Relaxed point defects in KGaAs4 (Pnma)

Each is one defect in a periodic cell, named by the atoms that it adds and removes. Nearby atoms may have rearranged, and its site needn't be the most stable one. Unless it was free, the lattice is the bulk crystal's, which may come from another functional.

As in place of one K atom (As49Ga12K11, charge -1, atomic moments summing to 0.5 μB), loosely relaxed in r2SCAN:
72
Lattice="9.8199 0 0 0 11.3372 0 0 0 16.6775" pbc="T T T"
As 9.433 8.499 0.714
As 9.376 0.901 0.782
As 9.39 4.661 0.812
K 6.591 6.439 1.072
K 6.562 10.495 1.105
As 3.139 2.824 1.774
As 3.095 6.611 1.799
As 3.109 10.389 1.761
Ga 1.615 0.956 2.197
Ga 1.631 4.689 2.192
Ga 1.611 8.499 2.186
As 7.683 2.685 2.676
As 5.905 1.121 3.7
As 5.696 4.739 3.724
As 5.612 8.445 3.719
As 4.125 2.868 4.018
As 4.098 10.358 3.994
As 3.932 6.636 4.106
As 9.036 10.437 4.233
As 9.09 6.633 4.251
As 9.218 2.837 4.52
As 0.874 8.534 4.539
As 0.937 0.867 4.586
As 0.956 4.807 4.569
Ga 6.589 4.744 6.029
Ga 6.565 8.509 5.995
Ga 6.63 0.972 6.058
As 8.071 6.636 6.484
As 8.067 10.388 6.481
As 8.062 2.866 6.652
K 1.827 2.841 7.231
K 1.753 6.643 7.211
K 1.769 10.37 7.223
As 4.605 0.946 7.501
As 4.604 4.742 7.53
As 4.604 8.501 7.529
As 5.186 2.83 9.049
As 5.202 10.397 9.045
As 5.203 6.618 9.072
K 8.033 8.501 9.434
K 8.022 0.94 9.489
K 8.015 4.742 9.5
As 1.707 0.935 10.121
As 1.706 4.713 10.128
As 1.722 8.491 10.115
Ga 3.203 2.825 10.548
Ga 3.213 10.387 10.541
Ga 3.208 6.6 10.552
As 8.968 2.832 12.125
As 8.979 6.617 12.113
As 8.97 10.378 12.085
As 0.767 0.919 12.389
As 0.776 4.704 12.403
As 0.784 8.49 12.386
As 5.69 4.704 12.54
As 5.702 0.908 12.551
As 5.689 8.474 12.573
As 4.079 2.822 12.849
As 4.064 6.601 12.861
As 4.069 10.385 12.852
Ga 8.11 6.585 14.429
Ga 8.141 10.37 14.419
Ga 8.089 2.815 14.456
As 6.616 0.914 14.822
As 6.595 4.701 14.81
As 6.625 8.487 14.838
K 3.133 0.948 15.531
K 3.123 4.684 15.541
K 3.09 8.468 15.501
As 0.248 6.573 15.942
As 0.32 10.316 15.858
As 0.215 2.799 15.98

As in place of one Ga atom (As49Ga11K12, charge +2), relaxed in r2SCAN:
72
Lattice="9.8199 0 0 0 11.3372 0 0 0 16.6775" pbc="T T T"
As 9.541 0.943 0.694
As 9.495 4.729 0.758
As 9.499 8.496 0.754
K 6.68 2.839 1.113
K 6.669 6.607 1.103
K 6.679 10.373 1.111
As 3.194 6.616 1.806
As 3.134 2.845 1.881
As 3.145 10.375 1.883
As 1.669 0.938 2.263
Ga 1.622 4.781 2.261
Ga 1.621 8.448 2.263
As 5.735 0.934 3.781
As 5.703 4.699 3.766
As 5.703 8.503 3.762
As 4.098 6.618 4.087
As 4.116 2.817 4.154
As 8.981 2.894 4.21
As 4.118 10.418 4.158
As 8.976 10.352 4.21
As 9.001 6.618 4.261
As 0.739 0.939 4.545
As 0.812 4.729 4.575
As 0.807 8.48 4.576
Ga 6.593 0.941 6.103
Ga 6.579 4.72 6.093
Ga 6.578 8.504 6.093
As 8.101 2.828 6.487
As 8.058 6.612 6.511
As 8.099 10.394 6.492
K 1.775 2.848 7.269
K 1.753 6.61 7.265
K 1.776 10.373 7.268
As 4.607 0.947 7.569
As 4.596 4.717 7.565
As 4.597 8.511 7.567
As 5.223 2.833 9.088
As 5.225 6.61 9.075
As 5.225 10.392 9.088
K 8.056 0.948 9.511
K 8.056 4.728 9.503
K 8.056 8.502 9.502
As 1.74 0.945 10.167
As 1.742 4.717 10.175
As 1.748 8.501 10.175
Ga 3.239 2.83 10.585
Ga 3.242 6.607 10.575
Ga 3.238 10.397 10.579
As 9.022 2.834 12.131
As 9.004 6.619 12.127
As 9.024 10.399 12.134
As 0.823 0.932 12.439
As 0.808 4.718 12.442
As 0.81 8.483 12.44
As 5.718 0.935 12.6
As 5.737 4.708 12.589
As 5.739 8.502 12.59
As 4.108 2.847 12.888
As 4.127 6.622 12.873
As 4.105 10.395 12.884
Ga 8.132 2.83 14.421
Ga 8.135 6.608 14.429
Ga 8.133 10.404 14.423
As 6.649 0.948 14.881
As 6.65 4.718 14.872
As 6.659 8.504 14.87
K 3.171 0.95 15.442
K 3.145 4.754 15.456
K 3.151 8.483 15.457
As 0.347 2.854 15.908
As 0.31 6.61 15.91
As 0.35 10.371 15.906

As in place of one Ga atom (As49Ga11K12, charge -2), loosely relaxed in r2SCAN:
72
Lattice="9.8199 0 0 0 11.3372 0 0 0 16.6775" pbc="T T T"
As 9.323 0.908 0.681
As 9.623 8.566 0.748
As 9.519 4.719 0.774
K 6.674 6.664 1.142
K 6.602 2.855 1.158
K 6.83 10.316 1.216
As 3.658 10.071 1.594
As 3.157 6.497 1.82
As 3.085 2.614 1.911
As 1.359 0.391 2.168
Ga 1.818 8.565 2.179
Ga 1.695 4.592 2.274
As 5.805 0.948 3.784
As 5.799 4.752 3.808
As 5.835 8.46 3.843
As 4.212 10.374 3.934
As 4.136 2.816 4.073
As 4.154 6.612 4.069
As 9.015 10.401 4.21
As 8.918 2.933 4.307
As 9.073 6.668 4.303
As 0.699 1.022 4.491
As 0.906 8.582 4.503
As 0.805 4.71 4.577
Ga 6.602 0.928 6.117
Ga 6.605 4.773 6.131
Ga 6.637 8.495 6.169
As 8.045 2.851 6.599
As 8.163 6.62 6.598
As 8.108 10.401 6.572
K 1.785 6.65 7.146
K 1.772 2.848 7.175
K 1.75 10.417 7.163
As 4.588 0.938 7.583
As 4.586 4.758 7.591
As 4.62 8.51 7.612
As 5.178 2.834 9.106
As 5.181 6.613 9.148
As 5.185 10.417 9.151
K 8.01 0.942 9.471
K 8.021 4.729 9.47
K 8.016 8.51 9.472
As 1.69 0.934 10.144
As 1.696 4.709 10.116
As 1.709 8.503 10.149
Ga 3.184 2.825 10.589
Ga 3.173 6.595 10.592
Ga 3.19 10.4 10.615
As 8.92 2.841 12.102
As 8.946 6.605 12.104
As 8.928 10.389 12.098
As 0.719 0.935 12.399
As 0.743 4.698 12.39
As 0.733 8.488 12.402
As 5.671 0.923 12.624
As 5.644 4.699 12.617
As 5.636 8.466 12.602
As 4.03 2.813 12.916
As 4.013 6.59 12.917
As 4.039 10.395 12.934
Ga 8.14 2.836 14.45
Ga 8.141 6.588 14.44
Ga 8.089 10.371 14.424
As 6.622 8.469 14.847
As 6.642 0.938 14.902
As 6.622 4.71 14.865
K 3.087 8.436 15.541
K 3.145 4.673 15.619
K 3.125 0.909 15.671
As 0.301 2.91 15.912
As 0.304 6.565 15.908
As 0.271 10.406 15.867

As in place of one Ga atom (As49Ga11K12, charge +1, atomic moments summing to 0.5 μB), relaxed in r2SCAN:
72
Lattice="9.8199 0 0 0 11.3372 0 0 0 16.6775" pbc="T T T"
As 9.269 0.945 0.589
As 9.512 4.716 0.761
As 9.516 8.513 0.755
K 6.616 2.86 1.112
K 6.693 6.609 1.116
K 6.621 10.356 1.109
As 3.201 6.612 1.814
As 3.175 2.835 1.915
As 3.183 10.383 1.92
As 1.628 0.937 2.218
Ga 1.658 4.751 2.263
Ga 1.657 8.466 2.26
As 5.751 0.935 3.793
As 5.746 4.72 3.788
As 5.754 8.487 3.786
As 4.127 6.62 4.094
As 4.145 2.837 4.169
As 9.007 2.874 4.236
As 4.155 10.398 4.174
As 9.008 10.372 4.232
As 9.013 6.617 4.289
As 0.797 0.938 4.56
As 0.825 4.725 4.575
As 0.819 8.485 4.572
Ga 6.608 0.941 6.107
Ga 6.607 4.738 6.111
Ga 6.611 8.495 6.11
As 8.104 2.831 6.509
As 8.113 10.396 6.511
As 8.102 6.615 6.557
K 1.771 6.612 7.241
K 1.783 10.374 7.247
K 1.779 2.846 7.253
As 4.618 0.947 7.578
As 4.611 4.724 7.572
As 4.615 8.504 7.573
As 5.225 2.835 9.098
As 5.225 6.61 9.094
As 5.226 10.391 9.098
K 8.057 0.948 9.485
K 8.057 4.728 9.49
K 8.056 8.504 9.492
As 1.742 0.945 10.157
As 1.739 4.719 10.156
As 1.743 8.499 10.158
Ga 3.235 2.834 10.581
Ga 3.233 6.608 10.573
Ga 3.233 10.393 10.578
As 9.005 2.841 12.102
As 8.999 6.618 12.121
As 9.006 10.396 12.102
As 0.8 0.933 12.419
As 0.801 4.713 12.421
As 0.8 8.49 12.42
As 5.708 0.935 12.576
As 5.714 4.716 12.587
As 5.715 8.491 12.587
As 4.097 2.842 12.887
As 4.094 6.621 12.879
As 4.097 10.397 12.882
Ga 8.128 2.839 14.402
Ga 8.139 6.607 14.431
Ga 8.129 10.387 14.399
As 6.661 0.942 14.861
As 6.643 4.721 14.858
As 6.65 8.498 14.855
K 3.167 0.948 15.484
K 3.129 4.738 15.483
K 3.133 8.498 15.489
As 0.301 2.83 15.901
As 0.306 6.611 15.918
As 0.303 10.397 15.896

As in place of one Ga atom (As49Ga11K12, charge -1, atomic moments summing to 0.5 μB), loosely relaxed in r2SCAN:
72
Lattice="9.8199 0 0 0 11.3372 0 0 0 16.6775" pbc="T T T"
As 9.224 1.017 0.466
As 9.58 4.714 0.739
As 9.616 8.549 0.74
K 6.555 2.883 1.153
K 6.793 6.628 1.194
K 6.728 10.361 1.198
As 3.227 6.551 1.841
As 3.183 2.695 1.855
As 3.318 10.332 1.857
As 1.005 0.124 2.165
Ga 1.763 4.61 2.234
Ga 1.768 8.458 2.256
As 5.774 0.941 3.814
As 5.83 4.742 3.826
As 5.782 8.502 3.833
As 4.134 2.842 4.046
As 4.179 6.601 4.104
As 4.157 10.417 4.128
As 8.991 2.864 4.231
As 9.03 6.621 4.302
As 8.974 10.362 4.346
As 0.763 0.934 4.48
As 0.818 4.705 4.53
As 0.839 8.489 4.564
Ga 6.617 0.929 6.132
Ga 6.645 4.742 6.134
Ga 6.604 8.494 6.168
As 8.127 2.819 6.537
As 8.137 6.621 6.595
As 8.076 10.375 6.665
K 1.827 2.838 7.131
K 1.779 6.599 7.178
K 1.754 10.393 7.182
As 4.615 0.943 7.61
As 4.628 4.728 7.591
As 4.593 8.496 7.614
As 5.203 2.833 9.134
As 5.196 6.609 9.137
As 5.196 10.391 9.152
K 8.05 4.728 9.441
K 8.027 0.951 9.468
K 8.021 8.493 9.488
As 1.719 0.94 10.131
As 1.716 4.719 10.108
As 1.717 8.495 10.136
Ga 3.198 2.834 10.593
Ga 3.195 6.602 10.597
Ga 3.195 10.39 10.61
As 8.942 2.848 12.057
As 8.949 6.609 12.092
As 8.949 10.395 12.056
As 0.739 0.945 12.377
As 0.757 4.706 12.368
As 0.743 8.491 12.386
As 5.65 0.94 12.588
As 5.654 4.714 12.608
As 5.636 8.484 12.613
As 4.028 2.838 12.924
As 4.02 6.602 12.932
As 4.031 10.406 12.937
Ga 8.13 2.86 14.386
Ga 8.144 6.597 14.43
Ga 8.092 10.364 14.366
As 6.67 0.947 14.861
As 6.628 4.726 14.859
As 6.628 8.478 14.86
K 3.142 8.478 15.595
K 3.158 0.953 15.681
K 3.205 4.701 15.658
As 0.333 2.907 15.826
As 0.282 10.405 15.82
As 0.326 6.596 15.883

One K vacancy (As96Ga24K23, charge -1), relaxed in r2SCAN:
143
Lattice="9.8199 -11.3372 0 9.8199 11.3372 0 0 0 16.6775" pbc="T T T"
As 9.501 -10.397 0.761
As 9.5 -6.607 0.761
As 9.503 -2.813 0.758
As 9.502 0.966 0.755
As 9.501 4.705 0.755
As 9.504 8.484 0.758
K 6.668 -4.675 1.131
K 16.491 -0.992 1.131
K 6.645 -0.72 1.112
K 16.491 2.835 1.131
K 6.644 6.389 1.112
As 12.98 -4.73 1.823
As 3.16 -0.936 1.823
As 12.992 -0.945 1.808
As 3.168 2.836 1.816
As 13.001 2.836 1.808
As 12.992 6.615 1.809
Ga 11.491 -6.627 2.247
Ga 11.496 -2.834 2.242
Ga 11.495 0.95 2.233
Ga 1.672 0.961 2.247
Ga 11.494 4.721 2.233
Ga 11.497 8.504 2.242
As 5.75 -6.606 3.768
As 15.569 -2.863 3.762
As 5.749 -2.804 3.762
As 15.57 0.938 3.767
As 5.745 0.98 3.758
As 5.745 4.69 3.758
As 4.136 -4.707 4.065
As 13.949 -4.746 4.083
As 13.955 -0.961 4.064
As 4.129 -0.922 4.083
As 4.11 2.836 4.079
As 13.952 2.834 4.065
As 9.027 -8.503 4.268
As 9.029 -4.719 4.263
As 9.036 -0.936 4.262
As 9.038 2.834 4.272
As 9.036 6.604 4.262
As 9.029 10.388 4.263
As 10.644 -6.61 4.565
As 10.65 -2.83 4.561
As 0.825 0.943 4.565
As 10.665 0.946 4.562
As 10.665 4.724 4.563
As 10.65 8.5 4.561
Ga 6.592 -6.609 6.087
Ga 6.593 -2.823 6.083
Ga 16.414 -2.846 6.083
Ga 16.411 0.94 6.087
Ga 6.588 0.957 6.076
Ga 6.589 4.712 6.076
As 8.077 -8.504 6.531
As 8.08 -4.717 6.527
As 17.9 -0.952 6.526
As 8.082 -0.934 6.524
As 8.091 2.834 6.541
As 8.083 6.602 6.525
K 11.596 -8.503 7.189
K 11.594 -4.722 7.191
K 1.77 -0.943 7.192
K 11.583 -0.943 7.195
K 11.578 2.836 7.196
K 11.585 6.614 7.195
As 4.602 -2.832 7.567
As 14.422 -2.836 7.567
As 4.601 0.946 7.568
As 14.42 0.943 7.57
As 4.602 4.722 7.568
As 14.421 4.725 7.57
As 5.208 -4.721 9.095
As 15.025 -4.724 9.095
As 5.205 -0.942 9.096
As 15.028 -0.946 9.095
As 5.198 2.835 9.098
As 15.028 2.834 9.095
K 8.044 -6.61 9.468
K 8.043 -2.828 9.465
K 8.038 0.95 9.469
K 17.866 0.94 9.468
K 8.036 4.718 9.469
K 8.044 8.496 9.465
As 11.541 -6.611 10.142
As 11.544 -2.834 10.139
As 1.72 0.945 10.142
As 11.548 0.947 10.142
As 11.548 4.724 10.142
As 11.544 8.505 10.139
Ga 13.035 -4.722 10.578
Ga 3.216 -0.944 10.578
Ga 13.037 -0.945 10.577
Ga 3.212 2.835 10.582
Ga 13.039 2.835 10.58
Ga 13.036 6.616 10.577
As 8.97 -8.503 12.11
As 8.973 -4.721 12.11
As 8.978 -0.946 12.105
As 18.794 -0.948 12.109
As 8.969 2.835 12.115
As 8.979 6.614 12.104
As 10.592 -10.392 12.407
As 10.593 -6.612 12.406
As 10.597 -2.832 12.404
As 10.592 0.949 12.404
As 10.593 4.721 12.404
As 10.597 8.502 12.404
As 5.688 -2.831 12.602
As 15.508 -2.837 12.602
As 5.698 0.942 12.563
As 15.507 0.943 12.599
As 5.697 4.728 12.561
As 15.506 4.728 12.599
As 13.89 -4.731 12.892
As 4.071 -0.937 12.892
As 13.886 -0.948 12.896
As 4.08 2.834 12.887
As 13.888 2.835 12.899
As 13.885 6.617 12.895
Ga 8.13 -8.502 14.433
Ga 8.127 -4.714 14.432
Ga 17.947 -0.954 14.431
Ga 8.131 -0.928 14.426
Ga 8.132 6.595 14.426
Ga 8.119 2.834 14.45
As 6.623 0.952 14.831
As 6.623 4.716 14.83
As 6.636 -6.61 14.862
As 6.638 -2.822 14.865
As 16.459 -2.848 14.865
As 16.457 0.942 14.862
K 3.135 -2.823 15.545
K 12.955 -2.844 15.545
K 12.946 0.945 15.544
K 12.947 4.726 15.543
K 13.012 -6.635 15.579
K 3.191 0.969 15.58
As 10.117 -8.502 15.918
As 10.115 -4.718 15.917
As 10.125 -0.934 15.908
As 10.124 2.835 15.903
As 10.125 6.603 15.908
As 10.115 10.387 15.917
